Relaxed structures: I41/amd YPO4(100) on Cmcm BaZnOS(110)

1 cell of YPO4(100) on 1 of BaZnOS(110), with [001] along [001]; the film is strained by +1.2% and −2.2% in the plane and +0.1% along its normal. The learned potential PET-MAD placed the film on the substrate, for up to three pairs of terminations. DFT then relaxed up to 6 Å on each side of the interface, with the rest of the substrate held and the rest of the film rigid, and the same atoms of each slab alone.

The interface (10 Ba, 58 O, 12 P, 10 S, 12 Y and 10 Zn atoms), relaxed in r2SCAN+rVV10:
112
Lattice="6.0943 0 0 0 6.7132 0 0 0 51.84" pbc="T T F"
S 1.523 3.465 6.654
Ba 4.57 2.953 7.235
Ba 1.523 0.067 7.898
S 4.569 6.024 7.988
Zn 1.523 3.237 8.916
O 3.061 2.078 9.399
O 6.072 2.082 9.4
Zn 4.569 0.824 9.722
S 1.524 5.017 10.473
Ba 4.571 3.988 10.847
Ba 1.522 1.367 11.625
S 4.569 0.287 11.975
Zn 1.524 4.467 12.74
O 0 3.259 13.11
O 3.047 3.259 13.11
Zn 4.571 2.05 13.48
S 1.524 6.209 14.262
Ba 4.571 5.146 14.588
Ba 1.524 2.523 15.391
S 4.571 1.46 15.717
Zn 1.524 5.619 16.499
O 0 4.41 16.869
O 3.047 4.41 16.869
Zn 4.571 3.202 17.24
S 1.524 0.647 18.022
Ba 4.571 6.297 18.348
Ba 1.524 3.675 19.151
S 4.571 2.611 19.477
Zn 1.557 6.688 20.301
O 3.082 5.474 20.527
O 0.029 5.517 20.727
Zn 4.59 4.363 21.079
S 1.489 1.809 21.715
Ba 4.574 0.873 21.96
Ba 1.553 4.525 23.002
S 4.686 3.641 23.498
O 2.968 6.451 23.49
Zn 1.485 0.876 23.812
Zn 4.421 5.704 24.367
O 5.873 0.213 24.515
O 2.292 3.777 25.625
O 2.01 0.829 25.745
O 3.886 5.986 26.556
Y 6.055 0.46 26.735
P 1.364 3.805 26.827
O 0.371 4.988 26.801
P 2.972 0.506 26.861
O 0.353 2.643 26.883
Y 4.381 3.776 26.872
O 4.015 1.617 27.016
O 2.327 3.82 28.041
O 2.058 0.294 28.07
O 5.402 0.284 29.05
O 4.964 3.76 29.063
O 3.484 1.532 30.246
O 0.802 2.507 30.218
Y 1.391 0.336 30.269
P 4.451 0.329 30.255
Y 2.893 3.698 30.279
P 5.935 3.709 30.26
O 0.826 4.887 30.29
O 3.462 5.861 30.296
O 5.395 0.339 31.472
O 4.992 3.693 31.472
O 1.944 0.338 32.496
O 2.348 3.694 32.496
P 2.897 0.338 33.701
Y 5.949 0.338 33.701
O 3.868 1.529 33.702
O 0.423 2.504 33.701
P 1.395 3.695 33.701
Y 4.437 3.694 33.701
O 0.423 4.885 33.7
O 3.869 5.86 33.7
O 1.944 0.336 34.906
O 2.348 3.696 34.906
O 5.395 0.338 35.929
O 4.991 3.694 35.93
Y 1.39 0.338 37.134
P 4.442 0.338 37.134
O 3.47 1.528 37.134
O 0.822 2.504 37.134
Y 2.902 3.694 37.134
P 5.944 3.694 37.134
O 0.821 4.886 37.135
O 3.47 5.861 37.135
O 5.395 0.339 38.339
O 4.992 3.693 38.339
O 1.944 0.338 39.363
O 2.348 3.694 39.363
P 2.888 0.338 40.573
Y 5.93 0.339 40.576
O 3.857 1.531 40.571
O 0.433 2.503 40.571
P 1.403 3.695 40.572
Y 4.456 3.695 40.577
O 0.432 4.887 40.568
O 3.859 5.859 40.569
O 1.923 0.335 41.773
O 2.366 3.698 41.773
O 5.311 0.337 42.786
O 5.075 3.696 42.785
Y 1.293 0.338 43.953
Y 2.996 3.694 43.95
P 4.424 0.337 44.075
O 3.403 1.51 44.088
O 0.887 2.522 44.087
P 5.96 3.695 44.076
O 0.886 4.868 44.091
O 3.403 5.878 44.089
O 5.429 0.34 45.194
O 4.953 3.691 45.195

The strained slab of I41/amd YPO4(100) alone (48 O, 12 P and 12 Y atoms), relaxed in r2SCAN+rVV10:
72
Lattice="6.0943 0 0 0 6.7132 0 0 0 33.6" pbc="T T F"
O 1.917 0.333 7.024
O 2.395 3.691 7.023
P 2.925 0.334 8.143
O 3.947 1.507 8.125
O 0.366 2.517 8.126
P 1.387 3.69 8.143
O 0.366 4.864 8.127
O 3.947 5.874 8.126
Y 6.055 0.334 8.264
Y 4.352 3.69 8.264
O 2.043 0.334 9.434
O 2.271 3.69 9.434
O 5.426 0.334 10.442
O 4.981 3.69 10.442
Y 1.421 0.334 11.645
P 4.462 0.334 11.646
O 3.491 1.528 11.645
O 0.823 2.496 11.644
Y 2.893 3.69 11.645
P 5.946 3.69 11.646
O 0.822 4.884 11.645
O 3.492 5.853 11.646
O 5.406 0.335 12.854
O 5.003 3.688 12.854
O 1.955 0.334 13.878
O 2.359 3.69 13.878
P 2.908 0.334 15.083
Y 5.96 0.334 15.083
O 3.879 1.525 15.083
O 0.434 2.5 15.083
P 1.406 3.69 15.083
Y 4.448 3.69 15.083
O 0.434 4.88 15.082
O 3.88 5.856 15.082
O 1.955 0.332 16.288
O 2.359 3.692 16.288
O 5.406 0.333 17.311
O 5.002 3.69 17.312
Y 1.401 0.334 18.516
P 4.453 0.334 18.516
O 3.481 1.524 18.516
O 0.833 2.499 18.516
Y 2.913 3.69 18.516
P 5.955 3.69 18.516
O 0.832 4.882 18.517
O 3.482 5.856 18.517
O 5.406 0.335 19.721
O 5.003 3.688 19.721
O 1.955 0.334 20.745
O 2.359 3.69 20.745
O 0.443 4.882 21.95
P 2.899 0.334 21.955
Y 5.941 0.334 21.958
O 3.868 1.527 21.953
O 0.444 2.498 21.953
P 1.414 3.691 21.954
Y 4.467 3.691 21.959
O 3.87 5.855 21.951
O 1.934 0.331 23.155
O 2.377 3.693 23.155
O 5.322 0.333 24.168
O 5.086 3.691 24.167
Y 1.304 0.334 25.335
Y 3.007 3.69 25.332
P 4.435 0.333 25.457
O 3.414 1.506 25.47
O 0.899 2.518 25.468
P 5.971 3.69 25.458
O 0.897 4.864 25.473
O 3.414 5.873 25.471
O 5.44 0.336 26.576
O 4.965 3.687 26.577

The interface (10 Ba, 58 O, 12 P, 10 S, 12 Y and 10 Zn atoms), relaxed in r2SCAN+rVV10:
112
Lattice="6.0943 0 0 0 6.7132 0 0 0 53.76" pbc="T T F"
Ba 1.526 0.262 7.402
S 4.569 5.927 7.42
Zn 1.525 3.242 8.737
O 0.084 2.05 8.816
O 2.96 2.047 8.81
Zn 4.571 0.891 8.928
S 1.524 5.123 9.882
Ba 4.571 4.001 10.01
Ba 1.522 1.305 11.155
S 4.568 0.315 11.295
Zn 1.524 4.447 12.132
O 0 3.259 12.47
O 3.047 3.259 12.47
Zn 4.571 2.05 12.84
S 1.524 6.209 13.623
Ba 4.571 5.146 13.948
Ba 1.524 2.523 14.752
S 4.571 1.46 15.077
Zn 1.524 5.619 15.86
O 0 4.41 16.23
O 3.047 4.41 16.23
Zn 4.571 3.202 16.6
S 1.524 0.647 17.382
Ba 4.571 6.297 17.708
Ba 1.524 3.675 18.511
S 4.571 2.611 18.837
Zn 1.524 0.057 19.619
O 3.055 5.562 19.958
O 6.092 5.557 19.964
Zn 4.571 4.371 20.324
S 1.517 1.778 21.194
Ba 4.569 0.759 21.32
Ba 1.52 4.795 22.401
S 4.566 3.706 22.552
Zn 1.523 1.128 23.544
O 3.106 6.698 23.572
O 6.048 6.679 23.618
Zn 4.567 5.534 23.821
Ba 4.555 1.804 24.943
S 1.499 2.851 25.119
O 4.611 6.629 26.842
O 4.225 3.467 26.873
Y 2.116 3.312 27.879
O 2.648 1.144 27.965
O 6.074 2.136 28.037
O 2.575 5.504 27.95
P 3.612 6.648 27.996
P 5.144 3.373 28.079
O 0.082 4.519 28.1
Y 0.527 6.691 28.115
O 4.17 3.351 29.267
O 4.512 6.633 29.252
O 1.523 3.279 30.237
O 1.097 6.673 30.26
O 5.672 2.105 31.447
P 0.561 3.294 31.437
O 5.683 4.492 31.442
O 3.025 1.132 31.476
Y 3.588 3.3 31.458
O 3.015 5.464 31.467
P 2.051 6.659 31.471
Y 5.093 6.652 31.479
O 1.493 3.3 32.666
O 1.09 6.653 32.666
O 4.136 3.299 33.69
O 4.54 6.655 33.69
O 2.615 1.132 34.894
O 6.062 2.108 34.894
Y 2.047 3.299 34.895
P 5.09 3.299 34.895
O 6.06 4.49 34.895
O 2.616 5.465 34.895
Y 0.535 6.655 34.895
P 3.588 6.655 34.895
O 4.137 3.297 36.099
O 4.54 6.657 36.099
O 1.493 3.298 37.123
O 1.089 6.655 37.123
O 3.013 1.133 38.329
O 5.663 2.108 38.329
P 0.54 3.299 38.328
Y 3.582 3.299 38.328
O 5.662 4.489 38.328
O 3.015 5.464 38.327
P 2.042 6.655 38.328
Y 5.095 6.655 38.328
O 1.493 3.3 39.533
O 1.09 6.653 39.533
O 4.136 3.299 40.557
O 4.54 6.655 40.557
O 2.624 1.134 41.761
O 6.051 2.107 41.762
Y 2.028 3.299 41.77
P 5.08 3.299 41.767
O 6.05 4.492 41.765
O 2.625 5.463 41.764
Y 0.554 6.656 41.771
P 3.595 6.656 41.765
O 4.116 3.296 42.967
O 4.559 6.659 42.967
O 1.409 3.298 43.979
O 1.173 6.656 43.979
Y 3.485 3.299 45.146
Y 5.188 6.655 45.144
O 3.079 1.115 45.284
O 5.595 2.125 45.283
P 0.522 3.298 45.269
O 5.595 4.471 45.282
O 3.08 5.483 45.28
P 2.058 6.655 45.27
O 1.527 3.301 46.388
O 1.052 6.652 46.389

The slab of Cmcm BaZnOS(110) alone (10 Ba, 10 O, 10 S and 10 Zn atoms), relaxed in r2SCAN+rVV10:
40
Lattice="6.0943 0 0 0 6.7132 0 0 0 30.72" pbc="T T F"
Ba 1.526 0.262 6.534
S 4.569 5.927 6.552
O 0.084 2.05 7.947
O 2.96 2.047 7.941
Zn 1.525 3.242 7.869
Zn 4.571 0.891 8.06
S 1.524 5.123 9.013
Ba 4.571 4.001 9.142
Ba 1.522 1.305 10.287
S 4.568 0.315 10.427
Zn 1.524 4.447 11.263
O 0 3.259 11.602
O 3.047 3.259 11.602
Zn 4.571 2.05 11.972
S 1.524 6.209 12.754
Ba 4.571 5.146 13.08
Ba 1.524 2.523 13.883
S 4.571 1.46 14.209
Zn 1.524 5.619 14.991
O 0 4.41 15.361
O 3.047 4.41 15.361
Zn 4.571 3.202 15.731
S 1.524 0.647 16.514
Ba 4.571 6.297 16.839
Ba 1.524 3.675 17.643
S 4.571 2.611 17.968
Zn 1.524 0.057 18.751
O 3.055 5.56 19.11
O 6.087 5.559 19.111
Zn 4.571 4.371 19.465
S 1.524 1.787 20.296
Ba 4.571 0.798 20.433
Ba 1.523 4.809 21.582
S 4.57 3.68 21.72
Zn 1.523 1.201 22.662
O 3.138 0.06 22.764
O 6.002 0.061 22.764
Zn 4.57 5.568 22.846
Ba 4.57 1.827 24.185
S 1.523 2.876 24.179

The interface (10 Ba, 58 O, 12 P, 10 S, 12 Y and 10 Zn atoms), relaxed in r2SCAN+rVV10:
112
Lattice="6.0943 0 0 0 6.7132 0 0 0 53.76" pbc="T T F"
Zn 1.523 2.069 7.41
O 3.07 1.114 7.772
O 6.076 1.108 7.775
Zn 4.57 0.054 8.01
S 1.522 4.039 8.5
Ba 4.571 2.984 8.927
Ba 1.523 0.135 9.78
S 4.567 5.845 10.1
Zn 1.524 3.32 10.76
O 3.054 2.145 11.196
O 6.088 2.144 11.197
Zn 4.57 0.936 11.557
S 1.524 5.057 12.354
Ba 4.571 3.994 12.68
Ba 1.524 1.372 13.483
S 4.571 0.308 13.809
Zn 1.524 4.467 14.591
O 0 3.259 14.961
O 3.047 3.259 14.961
Zn 4.571 2.05 15.331
S 1.524 6.209 16.114
Ba 4.571 5.146 16.439
Ba 1.524 2.523 17.242
S 4.571 1.46 17.568
Zn 1.524 5.619 18.351
O 0 4.41 18.721
O 3.047 4.41 18.721
Zn 4.571 3.202 19.091
S 1.526 0.662 19.847
Ba 4.573 6.301 20.188
Ba 1.523 3.679 21.015
S 4.569 2.669 21.368
Zn 1.524 0.129 22.104
O 6.087 5.613 22.445
O 3.07 5.622 22.454
Zn 4.581 4.447 22.906
S 1.518 1.734 23.705
Ba 4.56 0.901 23.885
Ba 1.559 4.76 24.644
S 4.617 4.263 25.267
O 1.83 3.228 26.821
O 1.453 6.335 26.816
O 3.461 0.923 27.734
O 5.976 1.931 27.857
Y 3.905 3.152 27.91
P 0.894 3.1 28.008
P 2.44 6.485 27.967
Y 5.531 6.444 28.072
O 6.025 4.293 28.186
O 3.416 5.308 28.157
O 1.861 2.969 29.206
O 1.525 6.644 29.204
O 4.502 3.087 30.206
O 4.943 6.555 30.224
O 0.361 1.95 31.441
Y 2.435 3.137 31.413
P 5.469 3.132 31.402
O 0.343 4.334 31.374
O 3.021 5.309 31.397
Y 0.939 6.505 31.436
P 3.982 6.509 31.429
O 3.003 0.977 31.462
O 4.535 3.141 32.627
O 4.939 6.501 32.627
O 1.892 3.143 33.651
O 1.488 6.5 33.651
O 3.412 0.978 34.856
O 6.062 1.953 34.856
P 0.939 3.143 34.856
Y 3.981 3.143 34.856
O 6.061 4.333 34.855
O 3.413 5.309 34.855
P 2.441 6.5 34.856
Y 5.493 6.5 34.856
O 1.892 3.145 36.061
O 1.488 6.498 36.061
O 4.535 3.143 37.084
O 4.939 6.499 37.084
O 3.014 0.977 38.289
O 0.366 1.952 38.288
Y 2.446 3.143 38.289
P 5.488 3.143 38.289
O 0.365 4.335 38.29
O 3.014 5.309 38.29
Y 0.934 6.5 38.289
P 3.986 6.5 38.289
O 4.535 3.141 39.494
O 4.939 6.501 39.494
O 1.892 3.143 40.518
O 1.488 6.5 40.518
O 3.401 0.98 41.726
O 6.071 1.951 41.725
P 0.947 3.144 41.726
Y 3.999 3.144 41.732
O 6.07 4.335 41.722
O 3.403 5.308 41.724
P 2.432 6.5 41.728
Y 5.474 6.5 41.731
O 1.91 3.146 42.928
O 1.467 6.497 42.928
O 4.619 3.144 43.94
O 4.855 6.499 43.941
Y 2.54 3.143 45.105
Y 0.836 6.5 45.107
O 2.947 0.959 45.243
O 0.431 1.971 45.241
P 5.504 3.143 45.231
O 0.43 4.316 45.245
O 2.947 5.326 45.244
P 3.968 6.499 45.23
O 4.497 3.14 46.35
O 4.973 6.502 46.349

The slab of Cmcm BaZnOS(110) alone (10 Ba, 10 O, 10 S and 10 Zn atoms), relaxed in r2SCAN+rVV10:
40
Lattice="6.0943 0 0 0 6.7132 0 0 0 32" pbc="T T F"
Zn 1.523 2.069 7.119
O 3.07 1.114 7.481
O 6.076 1.108 7.484
Zn 4.57 0.054 7.72
S 1.522 4.039 8.21
Ba 4.571 2.984 8.636
Ba 1.523 0.135 9.49
S 4.567 5.845 9.809
Zn 1.524 3.32 10.469
O 3.054 2.145 10.905
O 6.088 2.144 10.906
Zn 4.57 0.936 11.266
S 1.524 5.057 12.063
Ba 4.571 3.994 12.389
Ba 1.524 1.372 13.192
S 4.571 0.308 13.518
Zn 1.524 4.467 14.3
O 0 3.259 14.671
O 3.047 3.259 14.671
Zn 4.571 2.05 15.041
S 1.524 6.209 15.823
Ba 4.571 5.146 16.149
Ba 1.524 2.523 16.952
S 4.571 1.46 17.277
Zn 1.524 5.619 18.06
O 0 4.41 18.43
O 3.047 4.41 18.43
Zn 4.571 3.202 18.8
S 1.526 0.665 19.567
Ba 4.572 6.306 19.917
Ba 1.525 3.684 20.69
S 4.57 2.651 21.068
Zn 1.526 0.132 21.821
O 0.022 5.584 22.138
O 3.029 5.587 22.144
Zn 4.573 4.431 22.624
Ba 4.57 0.897 23.648
S 1.524 1.637 23.561
Ba 1.528 4.714 24.302
S 4.572 4.176 24.881
